Relaxed surfaces of In5Bi2Te (Cm)

Miller indices refer to the conventional cell with roughly a = 6.8 Å, b = 12.3 Å, c = 6.7 Å, beta = 120.0°. A slab's termination, or an adsorbate's site, needn't be the most stable one. Unless it was free, the lattice is the bulk crystal's, which may come from another functional.

A (001) slab with CO2H added as an adsorbate (Bi4CHIn10O2Te2), relaxed in RPBE with the first 9 atoms held:
20
Lattice="6.9808 0 0 -3.4904 6.1754 0 0 0 24.5223" pbc="T T F"
In 2.163 0 5.79
Te 6.104 0 6.836
In 2.502 3.014 7.247
In -0.988 3.162 7.247
In 3.692 0 8.958
In 0.574 0 9.551
Bi 4.315 3.009 10.08
Bi 0.824 3.166 10.08
In 5.437 0 11.942
Te 2.453 0 12.819
In -0.991 3.007 13.075
In 2.5 3.169 13.075
In 6.855 0 15.046
In 3.579 0 15.645
Bi 4.268 3.02 15.747
Bi 0.778 3.155 15.747
C 2.188 0 17.541
O 0.959 0 17.627
O 2.95 0 18.679
H 2.33 0 19.445
